Relaxed structures: β-Al0.25In0.25Ga1.5O3/β-Al1.5Ga0.5O3 on β-Al0.75Ga1.25O3(010)

Each layer is strained to the substrate's lattice, and an alloy is one ordered cell. In a superlattice, the layers' middles were held while the interfaces relaxed.

A superlattice of the two layers (Al25Ga27In4O84), relaxed in r2SCAN:
140
Lattice="5.738 0 0 -2.9034 11.7321 0 0 0 21.0839" pbc="T T T"
O 2.66 1.872 0.011
In 2.973 4.003 0.006
O 0.051 5.928 0.043
Al -0.064 7.82 0.038
O 0.086 9.738 0.046
Al -1.487 10.633 0.047
Ga 4.281 0.97 0.051
O 2.816 6.078 0.104
O 2.651 9.863 0.063
O -1.223 7.899 1.529
O 1.264 8.01 1.518
O -1.467 11.58 1.533
Ga 1.264 1.765 1.567
O 1.486 3.777 1.569
O 4.335 3.856 1.559
Ga 0.047 4.92 1.574
Ga 2.879 7.122 1.594
Al 1.476 9.882 1.568
O 1.346 11.696 1.582
Ga 4.248 0.941 3.131
O 0.106 1.815 3.116
O 2.656 1.863 3.12
In 2.969 4.005 3.108
O 0.08 5.911 3.124
O 2.852 6.113 3.123
Ga -0.09 7.821 3.109
O 0.148 9.757 3.117
O 2.619 9.773 3.115
Ga -1.5 10.629 3.107
Ga 1.255 1.764 4.667
O 1.483 3.775 4.667
O 4.317 3.883 4.667
Ga 0.044 4.914 4.667
Ga 2.873 7.087 4.667
O -1.252 7.913 4.667
O 1.278 8 4.667
Al 1.483 9.868 4.667
O -1.472 11.594 4.667
O 1.351 11.677 4.667
Ga 4.25 0.924 6.223
O 0.101 1.819 6.223
O 2.66 1.859 6.223
In 2.966 3.997 6.223
O 0.078 5.902 6.223
O 2.848 6.107 6.223
Ga -0.084 7.815 6.223
O 0.148 9.753 6.223
O 2.615 9.782 6.223
Ga -1.499 10.619 6.223
Ga 1.254 1.778 7.787
O 1.492 3.769 7.792
O 4.313 3.854 7.799
Ga 0.04 4.895 7.769
Ga 2.871 7.098 7.762
O -1.248 7.908 7.781
O 1.274 8.004 7.786
Al 1.48 9.876 7.782
O -1.466 11.611 7.772
O 1.356 11.695 7.789
Ga 4.279 0.959 9.335
O 0.052 5.85 9.339
O 2.825 6.086 9.283
Ga -0.092 7.788 9.343
O 0.144 9.75 9.337
O 2.62 9.815 9.321
Ga -1.489 10.653 9.336
O 0.146 1.842 9.392
O 2.661 1.865 9.379
In 2.974 3.997 9.378
O 4.248 0.002 10.901
Al 1.334 1.779 10.871
Ga 0.02 4.828 10.884
Ga 2.86 7.008 10.86
O -1.261 7.852 10.893
O 1.279 7.985 10.901
Al 1.478 9.895 10.851
O -1.439 11.652 10.883
O 1.524 3.74 10.984
O 4.204 3.902 11.053
Al 4.305 1.04 12.331
O 0.168 1.797 12.341
O 2.753 1.984 12.343
O 2.8 5.849 12.297
O 0.062 5.934 12.339
Al -0.071 7.799 12.349
O 0.082 9.728 12.34
O 2.667 9.872 12.327
Al -1.479 10.654 12.334
Al 2.916 3.946 12.389
O 4.247 0.067 13.802
Al 1.359 1.792 13.795
O 1.561 3.769 13.807
O 4.101 3.936 13.828
Ga -0.018 4.806 13.79
Ga 2.853 6.933 13.786
O -1.266 7.808 13.8
O 1.276 7.967 13.804
Al 1.475 9.923 13.797
O -1.414 11.646 13.794
Al 4.31 1.062 15.259
O 0.17 1.836 15.259
O 2.751 2.001 15.259
Al 2.914 3.954 15.259
O 2.794 5.832 15.259
O 0.041 5.9 15.259
Al -0.079 7.778 15.259
O 0.084 9.731 15.259
O 2.665 9.896 15.259
Al -1.475 10.671 15.259
O 4.246 0.073 16.715
Al 1.364 1.808 16.715
O 1.562 3.766 16.715
O 4.1 3.919 16.715
Ga -0.019 4.791 16.715
Ga 2.854 6.941 16.715
O -1.265 7.813 16.715
O 1.273 7.966 16.715
Al 1.471 9.924 16.715
O -1.411 11.659 16.715
Al 2.911 3.961 18.128
Al 4.303 1.053 18.172
O 0.172 1.791 18.164
O 2.746 1.982 18.174
O 0.066 5.943 18.151
O 2.804 5.867 18.21
Al -0.075 7.802 18.164
O 0.081 9.73 18.163
O 2.67 9.865 18.176
Al -1.48 10.663 18.176
O 4.219 3.909 19.44
O 1.519 3.754 19.504
O 4.237 0.003 19.584
Al 1.339 1.765 19.619
Ga 0.025 4.857 19.614
Ga 2.872 7.034 19.637
O -1.233 7.851 19.647
O 1.266 7.992 19.644
Al 1.474 9.901 19.646
O -1.444 11.616 19.66
O 0.142 1.854 21.073
